Relaxed crystal structures

LuAlO3 (Pnma), relaxed in PBEsol:
{"group": "Pbnm", "cell": {"a": 5.083, "b": 5.331, "c": 7.304}, "sites": [["Lu", "4c", 0.9831, 0.0644, 0.25], ["Al", "4b", 0.5, 0, 0], ["O", "4c", 0.0992, 0.47, 0.25], ["O", "8d", 0.6983, 0.2999, 0.0514]]}
